Relaxed structures: Fddd Ag2SeO4(001) on P-3m1 Mg3Nb6O11(0001)

2 cells of Ag2SeO4(001) on 2 of Mg3Nb6O11(0001), with [100] along [2-1-10]; the film is strained by +1.2% and +0.5% in the plane and −0.7% along its normal. The learned potential PET-MAD placed the film on the substrate, for up to three pairs of terminations. DFT then relaxed up to 6 Å on each side of the interface, with the rest of the substrate held and the rest of the film rigid, and the same atoms of each slab alone.

The interface (28 Ag, 18 Mg, 36 Nb, 122 O and 14 Se atoms), relaxed in r2SCAN+rVV10:
218
Lattice="-3.0156 5.2232 0 -9.0469 -5.2232 0 0 0 60.48" pbc="T T F"
Mg -12.016 0.022 7.819
Mg -9.067 -1.753 8.692
Mg -2.986 -1.723 8.783
O -1.354 -0.783 9.036
O -9.043 -3.623 9.075
O -10.672 -0.798 9.078
O -7.508 -0.852 9.203
O -4.574 -0.831 9.185
O -6.021 1.678 9.184
O -6.053 -3.491 9.373
O -2.987 1.759 9.384
Nb -7.636 -4.408 10.442
Nb -6.027 -1.61 10.362
Nb -7.424 0.807 10.356
Nb -4.634 0.807 10.365
Nb -1.395 0.807 10.431
Nb -3.012 3.61 10.432
O -10.53 -2.596 11.54
O -3.011 -0.018 11.544
O -4.536 2.626 11.544
O -7.555 -2.606 11.556
O -4.519 -2.609 11.556
O -9.052 -0.014 11.556
Nb -9.042 -3.614 12.705
Nb -10.667 -0.803 12.705
Nb -7.417 -0.801 12.691
Nb -4.642 -0.808 12.69
Nb -6.032 1.604 12.691
Nb -4.411 4.417 12.703
O -9.047 -1.741 13.886
O -3.016 -1.741 13.886
O -7.634 -4.408 13.994
O -6.031 -1.631 13.994
O -7.444 0.816 13.994
O -4.619 0.816 13.994
O -1.413 0.816 13.994
O -3.016 3.592 13.994
Mg -6.031 -3.482 14.712
Mg -3.016 1.741 14.712
Mg -6.031 0 15.278
Mg 0 0 15.278
Mg -9.047 -1.741 15.845
Mg -3.016 -1.741 15.845
O -9.047 -3.592 16.563
O -10.65 -0.815 16.563
O -7.444 -0.815 16.563
O -4.619 -0.815 16.563
O -1.412 -0.816 16.563
O -6.031 1.631 16.563
O -6.031 -3.482 16.671
O -3.016 1.741 16.671
Nb -7.649 -4.416 17.86
Nb -6.031 -1.614 17.86
Nb -7.429 0.807 17.86
Nb -4.634 0.807 17.86
Nb -1.397 0.807 17.86
Nb -3.016 3.61 17.86
O -7.539 -2.612 19.001
O -4.523 -2.612 19.001
O -9.047 0 19.001
O -3.016 0 19.001
O -4.523 2.612 19.001
O -1.508 2.612 19.001
Nb -9.047 -3.609 20.143
Nb -10.665 -0.807 20.143
Nb -7.429 -0.807 20.143
Nb -4.634 -0.807 20.143
Nb -1.397 -0.807 20.143
Nb -6.031 1.614 20.143
O -9.047 -1.741 21.331
O -3.016 -1.741 21.331
O -7.634 -4.408 21.44
O -6.031 -1.631 21.44
O -7.444 0.816 21.44
O -4.619 0.816 21.44
O -1.413 0.816 21.44
O -3.016 3.592 21.44
Mg -6.031 -3.482 22.157
Mg -3.016 1.741 22.157
Mg -6.031 0 22.724
Mg 0 0 22.724
Mg -9.047 -1.741 23.291
Mg -3.016 -1.741 23.291
O -9.047 -3.592 24.008
O -10.65 -0.815 24.008
O -7.444 -0.815 24.008
O -4.619 -0.815 24.008
O -1.412 -0.816 24.008
O -6.031 1.631 24.008
O -6.031 -3.482 24.117
O -3.016 1.741 24.117
Nb -7.651 -4.416 25.325
Nb -6.049 -1.621 25.309
Nb -7.444 0.798 25.305
Nb -4.617 0.814 25.272
Nb -1.389 0.809 25.319
Nb -3.007 3.613 25.32
O -10.543 -2.607 26.421
O -7.53 -2.596 26.444
O -4.532 -2.617 26.406
O -9.033 0.004 26.44
O -3.016 -0.017 26.383
O -4.535 2.615 26.384
Nb -4.598 -0.806 27.543
Nb -6.012 1.645 27.539
Nb -7.427 -0.797 27.613
Nb -9.063 -3.603 27.691
Nb -10.669 -0.826 27.684
Nb -4.424 4.399 27.704
O -9.034 -1.733 28.644
O -6.043 3.473 28.616
O -10.519 0.886 28.724
O -4.528 0.858 28.668
O -1.542 0.851 28.748
O -3.039 3.468 28.78
O -7.348 0.842 28.943
O -5.975 -1.522 28.954
Mg -5.997 -3.425 29.516
Mg -3.056 1.713 29.803
Mg -5.74 0.213 30.131
O -4.457 1.182 31.225
O -8.578 -4.362 31.442
O -1.846 2.253 31.351
O -5.834 -3.348 31.487
Se -7.356 1.386 32.209
Se -0.815 1.381 32.312
Ag -4.359 3.104 32.302
Ag -10.189 -0.662 32.396
Ag -4.079 -0.541 32.37
Ag -7.005 -1.788 32.502
O -1.578 0.085 33.049
O -7.864 0.129 33.239
O -7.007 2.67 33.249
O -9.392 -2.729 33.454
O -10.643 0.109 34.637
O -6.825 -2.458 34.746
O -4.603 0.084 34.653
O -3.874 2.732 34.666
Ag -1.113 -0.203 35.516
Se -7.251 -3.815 35.596
Ag -10.4 -2.178 35.556
Ag -4.352 -2.212 35.57
Ag -7.157 -0.174 35.557
Se -4.236 1.399 35.59
O -8.573 -3.56 36.549
O -8.953 1.103 36.548
O -2.921 1.103 36.548
O -5.557 1.663 36.549
O -10.459 -1.505 37.812
O -4.428 -1.505 37.812
O -7.065 -0.948 37.815
O -4.05 4.275 37.815
Ag -8.634 -2.873 38.788
Se -5.746 -1.229 38.784
Ag -8.892 0.409 38.784
Ag -2.861 0.409 38.784
Ag -5.618 2.351 38.788
Se -2.731 3.994 38.784
O -6.131 -2.545 39.732
O -11.389 0.081 39.739
O -5.358 0.081 39.739
O -3.115 2.678 39.732
O -9.152 -2.542 41.044
O -8.375 0.083 41.042
O -2.344 0.083 41.042
O -6.136 2.681 41.044
Ag -8.893 -4.811 41.995
Ag -5.615 -2.872 41.99
Se -8.763 -1.229 41.994
Se -2.731 -1.229 41.994
Ag -5.877 0.412 41.995
Ag -2.6 2.351 41.99
O -7.445 -1.509 42.965
O -10.081 -0.949 42.966
O -4.049 -0.949 42.966
O -4.429 3.714 42.965
O -8.951 -4.117 44.229
O -5.936 1.107 44.229
O -8.573 1.664 44.232
O -2.542 1.664 44.232
Ag -7.384 -2.203 45.201
Ag -10.141 -0.261 45.205
Ag -4.11 -0.261 45.205
Se -7.254 1.382 45.202
Se -1.223 1.382 45.202
Ag -4.368 3.021 45.201
O -7.639 0.066 46.149
O -1.607 0.066 46.149
O -9.882 -2.53 46.156
O -6.866 2.693 46.156
O -6.867 -2.528 47.459
O -10.66 0.069 47.461
O -4.629 0.069 47.461
O -3.851 2.695 47.459
Se -7.258 -3.84 48.398
Se -4.242 1.384 48.398
Ag -10.417 -2.128 48.467
Ag -4.385 -2.128 48.467
Ag -7.114 -0.325 48.464
Ag -1.082 -0.325 48.464
O -8.592 -3.514 49.327
O -8.943 1.059 49.332
O -2.912 1.059 49.332
O -5.577 1.709 49.327
O -10.438 -1.601 50.794
O -4.406 -1.601 50.794
O -7.094 -0.863 50.789
O -4.079 4.36 50.789
Ag -8.607 -2.979 51.644
Ag -8.929 0.5 51.643
Ag -2.898 0.5 51.643
Ag -5.591 2.245 51.644
Se -5.753 -1.234 51.725
Se -2.738 3.989 51.725
O -6.179 -2.565 52.612
O -11.364 0.092 52.621
O -5.333 0.092 52.621
O -3.163 2.659 52.612

The strained slab of Fddd Ag2SeO4(001) alone (28 Ag, 56 O and 14 Se atoms), relaxed in r2SCAN+rVV10:
98
Lattice="-3.0156 5.2232 0 -9.0469 -5.2232 0 0 0 34.56" pbc="T T F"
O -8.877 -4.073 6.675
O -5.862 1.15 6.675
O -8.602 1.642 6.677
O -2.57 1.644 6.677
Ag -7.324 -2.221 7.636
Ag -10.155 -0.207 7.638
Ag -4.122 -0.206 7.638
Se -7.231 1.396 7.567
Se -1.2 1.397 7.567
Ag -4.31 3.002 7.637
O -9.942 -2.472 8.502
O -7.532 0.043 8.504
O -1.501 0.044 8.503
O -6.928 2.75 8.502
O -6.871 -2.508 9.939
O -10.6 0.077 9.943
O -4.568 0.078 9.943
O -3.856 2.716 9.939
Ag -10.353 -2.206 10.826
Ag -4.322 -2.206 10.827
Ag -7.116 -0.225 10.827
Ag -1.085 -0.225 10.826
Se -7.227 -3.826 10.878
Se -4.211 1.398 10.878
O -8.544 -3.544 11.831
O -8.924 1.119 11.83
O -2.892 1.119 11.83
O -5.528 1.679 11.831
O -10.43 -1.489 13.094
O -4.399 -1.489 13.094
O -7.037 -0.932 13.097
O -4.021 4.292 13.097
Ag -8.605 -2.856 14.07
Se -5.717 -1.213 14.067
Ag -8.863 0.425 14.066
Ag -2.832 0.425 14.066
Ag -5.589 2.367 14.07
Se -2.702 4.01 14.067
O -6.102 -2.529 15.014
O -11.361 0.098 15.021
O -5.329 0.098 15.021
O -3.087 2.694 15.014
O -9.123 -2.526 16.326
O -8.346 0.1 16.324
O -2.315 0.1 16.324
O -6.108 2.697 16.326
Ag -8.864 -4.795 17.277
Ag -5.587 -2.856 17.273
Se -8.734 -1.212 17.276
Se -2.703 -1.212 17.276
Ag -5.849 0.429 17.277
Ag -2.571 2.368 17.273
O -7.416 -1.493 18.247
O -10.052 -0.932 18.248
O -4.021 -0.932 18.248
O -4.4 3.731 18.247
O -8.923 -4.1 19.511
O -5.907 1.123 19.511
O -8.544 1.68 19.514
O -2.513 1.68 19.514
Ag -7.355 -2.186 20.483
Ag -10.113 -0.244 20.487
Ag -4.081 -0.244 20.487
Se -7.225 1.399 20.484
Se -1.194 1.399 20.484
Ag -4.34 3.037 20.483
O -9.853 -2.514 21.438
O -7.61 0.083 21.431
O -1.579 0.083 21.431
O -6.837 2.709 21.438
O -6.838 -2.512 22.741
O -10.631 0.085 22.743
O -4.6 0.086 22.743
O -3.823 2.711 22.741
Se -7.229 -3.823 23.68
Ag -10.388 -2.111 23.75
Ag -4.357 -2.111 23.75
Ag -7.085 -0.308 23.746
Ag -1.054 -0.308 23.746
Se -4.213 1.4 23.68
O -8.563 -3.497 24.609
O -8.914 1.075 24.615
O -2.883 1.075 24.615
O -5.548 1.726 24.609
O -10.409 -1.585 26.076
O -4.378 -1.585 26.076
O -7.065 -0.847 26.071
O -4.05 4.376 26.071
Ag -8.578 -2.962 26.927
Ag -8.9 0.517 26.925
Ag -2.869 0.517 26.925
Ag -5.563 2.261 26.927
Se -5.724 -1.218 27.007
Se -2.709 4.005 27.007
O -6.15 -2.548 27.895
O -11.335 0.108 27.903
O -5.304 0.108 27.903
O -3.134 2.675 27.895
